Relaxed crystal structures

CsLiCl2 (P4/nmm), relaxed in r2SCAN0:
{"group": "P4/nmm", "origin": 2, "cell": {"a": 4.898, "c": 9.456}, "sites": [["Cs", "2c", 0.25, 0.25, 0.3026], ["Li", "2c", 0.25, 0.25, 0.9192], ["Cl", "2a", 0.75, 0.25, 0], ["Cl", "2c", 0.25, 0.25, 0.6721]]}

LiCl (P63mc), relaxed in r2SCAN0:
{"group": "P6_3mc", "cell": {"a": 3.883, "c": 6.202}, "sites": [["Li", "2b", "1/3", "2/3", 0.38], ["Cl", "2b", "1/3", "2/3", -0.0014]]}

LiCl (P63/mmc), relaxed in r2SCAN0:
{"group": "P6_3/mmc", "cell": {"a": 3.561, "c": 6.001}, "sites": [["Li", "2a", 0, 0, 0], ["Cl", "2c", "1/3", "2/3", 0.25]]}

LiCl (Pa-3), relaxed in r2SCAN0:
{"group": "Pa-3", "cell": {"a": 6.736}, "sites": [["Li", "8c", 0.6554, 0.6554, 0.6554], ["Cl", "8c", 0.1474, 0.1474, 0.1474]]}

LiBr (Fm-3m), relaxed in r2SCAN0:
{"group": "Fm-3m", "cell": {"a": 5.465}, "sites": [["Li", "4a", 0, 0, 0], ["Br", "4b", 0.5, 0.5, 0.5]]}

LiCl (F-43m), relaxed in r2SCAN0:
{"group": "F-43m", "cell": {"a": 5.45}, "sites": [["Li", "4a", 0, 0, 0], ["Cl", "4c", 0.25, 0.25, 0.25]]}

LiCl (P63/mmc), relaxed in r2SCAN0:
{"group": "P6_3/mmc", "cell": {"a": 3.581, "c": 11.882}, "sites": [["Li", "4f", "1/3", "2/3", 0.1233], ["Cl", "2a", 0, 0, 0], ["Cl", "2d", "1/3", "2/3", 0.75]]}

NaLi3Cl4 (Pm-3m), relaxed in r2SCAN0:
{"group": "Pm-3m", "cell": {"a": 5.256}, "sites": [["Na", "1a", 0, 0, 0], ["Li", "3c", 0, 0.5, 0.5], ["Cl", "1b", 0.5, 0.5, 0.5], ["Cl", "3d", 0.5, 0, 0]]}
